Relaxed surfaces of K5AgO2S (P4/mmm)

Miller indices refer to the conventional cell with roughly a = 5.2 Å, c = 9.2 Å. A slab's termination, or an adsorbate's site, needn't be the most stable one. Unless it was free, the lattice is the bulk crystal's, which may come from another functional.

A (100) slab (6 Ag, 30 K, 12 O and 6 S atoms), relaxed in r2SCAN+rVV10 with the first 24 atoms held:
54
Lattice="5.1664 0 0 0 18.2279 0 0 0 31.0592" pbc="T T F"
S 2.583 0 12.946
K 0 2.181 12.946
K 0 6.932 12.946
S 2.583 9.114 12.946
K 0 11.295 12.946
K 0 16.046 12.946
K 0 0 15.53
K 2.583 2.181 15.53
O 0 2.555 15.53
Ag 0 4.557 15.53
O 0 6.559 15.53
K 2.583 6.932 15.53
K 0 9.114 15.53
K 2.583 11.295 15.53
O 0 11.669 15.53
Ag 0 13.671 15.53
O 0 15.673 15.53
K 2.583 16.046 15.53
S 2.583 0 18.113
K 0 2.181 18.113
K 0 6.932 18.113
S 2.583 9.114 18.113
K 0 11.295 18.113
K 0 16.046 18.113
K 0 7.207 7.781
K 0 11.021 7.781
S 2.583 9.114 8.17
K 2.583 2.494 10.237
K 2.583 15.734 10.237
Ag 0 4.529 10.332
O 0 6.532 10.304
O 0 11.696 10.304
Ag 0 13.699 10.332
O 0 2.516 10.383
K 2.583 6.912 10.422
K 2.583 11.316 10.422
O 0 15.712 10.383
K 0 9.114 10.493
K 0 0 10.614
K 0 9.114 20.445
K 0 0 20.566
K 2.583 2.202 20.637
K 2.583 16.025 20.637
Ag 0 4.585 20.728
O 0 6.598 20.676
O 0 11.63 20.676
Ag 0 13.643 20.728
O 0 2.582 20.755
K 2.583 6.62 20.823
K 2.583 11.608 20.823
O 0 15.646 20.755
S 2.583 0 22.889
K 0 1.907 23.278
K 0 16.321 23.278

A (100) slab (3 Ag, 15 K, 6 O and 3 S atoms), relaxed in r2SCAN+rVV10 with the first 9 atoms held:
27
Lattice="5.1664 0 0 0 9.1139 0 0 0 28.476" pbc="T T F"
K 0 0 12.946
K 2.583 2.181 12.946
O 0 2.555 12.946
Ag 0 4.557 12.946
O 0 6.559 12.946
K 2.583 6.932 12.946
S 2.583 0 15.53
K 0 2.181 15.53
K 0 6.932 15.53
K 2.583 2.443 7.576
K 2.583 6.671 7.576
O 0 2.542 7.799
Ag 0 4.557 7.787
O 0 6.572 7.799
K 0 0 8.076
S 2.583 0 10.283
K 0 2.257 10.357
K 0 6.857 10.357
K 0 0 17.962
K 2.583 2.22 18.073
K 2.583 6.894 18.073
O 0 2.556 18.181
Ag 0 4.557 18.203
O 0 6.558 18.181
S 2.583 0 20.328
K 0 1.873 20.695
K 0 7.241 20.695

A (101) slab (6 Ag, 30 K, 12 O and 6 S atoms), relaxed in r2SCAN+rVV10 with the first 20 atoms held:
54
Lattice="10.3328 0 0 0 10.4764 0 0 0 29.0435" pbc="T T F"
K 0 7.929 12.274
K 5.166 7.929 12.274
K 0 4.757 13.446
K 5.166 4.757 13.446
K 2.583 9.826 13.35
K 7.75 9.826 13.35
O 0 10.151 13.534
O 5.166 10.151 13.534
Ag 0 1.417 14.522
Ag 5.166 1.417 14.522
S 2.583 6.655 14.522
S 7.75 6.655 14.522
O 0 3.158 15.509
O 5.166 3.158 15.509
K 0 8.552 15.598
K 5.166 8.552 15.598
K 2.583 3.483 15.693
K 7.75 3.483 15.693
K 0 5.381 16.769
K 5.166 5.381 16.769
K 0 10.282 8.209
K 2.708 1.927 8.799
K 7.625 1.927 8.799
O 0 2.091 8.974
K 0 7.107 9.012
K 5.166 7.605 8.995
O 5.166 2.271 9.228
Ag 0 3.847 9.947
Ag 5.166 4.071 10.043
S 2.397 9.096 10.048
S 7.936 9.096 10.048
K 5.166 0.461 10.942
O 5.166 5.887 10.917
O 0 5.595 10.965
K 0 0.738 11.216
K 2.587 5.97 11.221
K 7.746 5.97 11.221
K 5.166 2.095 17.827
K 2.58 7.34 17.822
K 7.753 7.34 17.822
K 0 2.372 18.101
O 0 7.423 18.126
O 5.166 7.714 18.079
S 2.769 4.213 18.995
S 7.564 4.213 18.995
Ag 0 9.238 19.001
Ag 5.166 9.463 19.096
O 0 0.562 19.816
K 0 5.705 20.049
K 5.166 6.202 20.032
O 5.166 0.742 20.069
K 2.459 0.906 20.244
K 7.874 0.906 20.244
K 5.166 3.028 20.835

A (201) slab (5 Ag, 25 K, 10 O and 5 S atoms), relaxed in r2SCAN+rVV10 with the first 15 atoms held:
45
Lattice="5.1664 0 0 0 18.9459 0 0 0 27.9865" pbc="T T F"
S 2.583 8.064 12.156
K 0 17.537 12.156
K 2.583 0.69 12.751
K 0 10.163 12.751
O 0 1.049 12.852
Ag 0 2.975 13.398
O 0 4.902 13.944
K 2.583 5.261 14.046
K 0 14.734 14.046
K 0 7.36 14.641
S 2.583 16.833 14.641
K 2.583 9.458 15.236
K 0 18.931 15.236
O 0 9.818 15.338
Ag 0 11.744 15.884
K 2.583 1.766 7.695
O 0 2.43 7.975
Ag 0 4.341 8.44
K 2.583 6.258 8.43
O 0 6.314 8.924
K 0 16.391 9.105
K 0 8.617 9.934
S 2.583 18.101 9.956
K 0 1.188 10.145
K 2.583 11.135 10.178
O 0 11.159 10.39
Ag 0 13.108 10.896
O 0 15.05 11.409
K 0 5.801 11.45
K 2.583 15.392 11.573
K 0 4.352 16.455
O 0 13.647 16.482
K 2.583 14.039 16.453
K 0 16.187 16.969
S 2.583 6.723 17.324
K 2.583 18.252 17.643
K 0 8.876 17.665
O 0 18.617 17.918
Ag 0 1.592 18.45
O 0 3.554 18.946
K 0 13.647 19.095
K 2.583 3.461 19.212
K 0 5.959 19.244
S 2.583 15.545 19.247
K 0 17.254 20.138

A (110) slab (3 Ag, 15 K, 6 O and 3 S atoms), relaxed in r2SCAN+rVV10:
27
Lattice="7.3064 0 0 0 9.1139 0 0 0 26.5196" pbc="T T F"
K 6.103 2.329 8.263
K 1.203 6.785 8.263
K 3.653 0 9.521
O 3.984 2.57 9.522
Ag 3.653 4.557 9.472
O 3.322 6.544 9.522
S 0 0 9.85
K 1.895 2.223 11.31
K 5.411 6.89 11.31
K 5.447 2.138 11.594
K 1.859 6.975 11.594
K 0 0 13.26
S 3.653 0 13.26
O 0.129 2.563 13.26
Ag 0 4.557 13.26
O 7.177 6.55 13.26
K 5.447 2.138 14.926
K 1.859 6.975 14.926
K 1.895 2.223 15.209
K 5.411 6.89 15.209
S 0 0 16.67
K 3.653 0 16.998
O 3.984 2.57 16.997
Ag 3.653 4.557 17.048
O 3.322 6.544 16.997
K 6.103 2.329 18.257
K 1.203 6.785 18.257
